Relaxed structures: R-3m Sb2Te3(0001) on F-43m AlP(110)

5 cells of Sb2Te3(0001) on 4 of AlP(110), with [10-10] along [1-10]; the film is strained by +4.2% and +2.1% in the plane and −4.2% along its normal. The learned potential PET-MAD placed the film on the substrate, for up to three pairs of terminations. DFT then relaxed up to 6 Å on each side of the interface, with the rest of the substrate held and the rest of the film rigid, and the same atoms of each slab alone.

The strained slab of R-3m Sb2Te3(0001) alone (30 Sb and 45 Te atoms), relaxed in r2SCAN+rVV10:
75
Lattice="-7.7267 0 0 -3.8633 -10.9272 0 0 0 40.32" pbc="T T F"
Te -3.96 -9.298 6.652
Te -7.823 -7.112 6.652
Te -3.96 -4.927 6.652
Te -7.823 -2.741 6.652
Te -3.96 -0.556 6.652
Sb -6.521 -9.294 8.288
Sb -2.657 -7.109 8.288
Sb -6.521 -4.923 8.288
Sb -2.658 -2.738 8.288
Sb -6.521 -0.552 8.288
Te -9.076 -9.295 10.215
Te -5.213 -7.109 10.215
Te -9.076 -4.924 10.215
Te -5.213 -2.739 10.215
Te -1.35 -0.553 10.215
Sb -3.9 -9.292 12.126
Sb -7.763 -7.107 12.126
Sb -3.9 -4.921 12.126
Sb -7.763 -2.736 12.126
Sb -3.9 -0.55 12.126
Te -6.468 -9.295 13.764
Te -2.604 -7.11 13.764
Te -6.468 -4.924 13.764
Te -2.604 -2.739 13.764
Te -6.468 -0.553 13.764
Te -9.073 -9.298 16.624
Te -5.209 -7.112 16.624
Te -9.073 -4.927 16.624
Te -5.209 -2.741 16.624
Te -1.346 -0.556 16.624
Sb -3.919 -9.295 18.26
Sb -7.782 -7.109 18.26
Sb -3.919 -4.924 18.26
Sb -7.782 -2.738 18.26
Sb -3.919 -0.553 18.26
Te -6.483 -9.296 20.164
Te -2.619 -7.111 20.164
Te -6.483 -4.925 20.164
Te -2.619 -2.74 20.164
Te -6.483 -0.554 20.164
Sb -9.051 -9.292 22.069
Sb -5.188 -7.107 22.069
Sb -9.051 -4.921 22.069
Sb -5.188 -2.736 22.069
Sb -1.324 -0.55 22.069
Te -3.892 -9.295 23.707
Te -7.755 -7.11 23.707
Te -3.892 -4.924 23.707
Te -7.755 -2.739 23.707
Te -3.892 -0.553 23.707
Te -6.497 -9.298 26.567
Te -2.634 -7.112 26.567
Te -6.497 -4.927 26.567
Te -2.634 -2.741 26.567
Te -6.497 -0.556 26.567
Sb -9.07 -9.295 28.203
Sb -5.207 -7.109 28.203
Sb -9.07 -4.924 28.203
Sb -5.207 -2.738 28.203
Sb -1.343 -0.553 28.203
Te -3.877 -9.298 30.112
Te -7.74 -7.113 30.112
Te -3.877 -4.927 30.112
Te -7.74 -2.742 30.112
Te -3.877 -0.557 30.112
Sb -6.428 -9.294 32.036
Sb -2.564 -7.108 32.036
Sb -6.428 -4.923 32.036
Sb -2.564 -2.737 32.036
Sb -6.428 -0.552 32.036
Te -8.987 -9.298 33.668
Te -5.124 -7.113 33.668
Te -8.987 -4.927 33.668
Te -5.124 -2.742 33.668
Te -1.26 -0.557 33.668
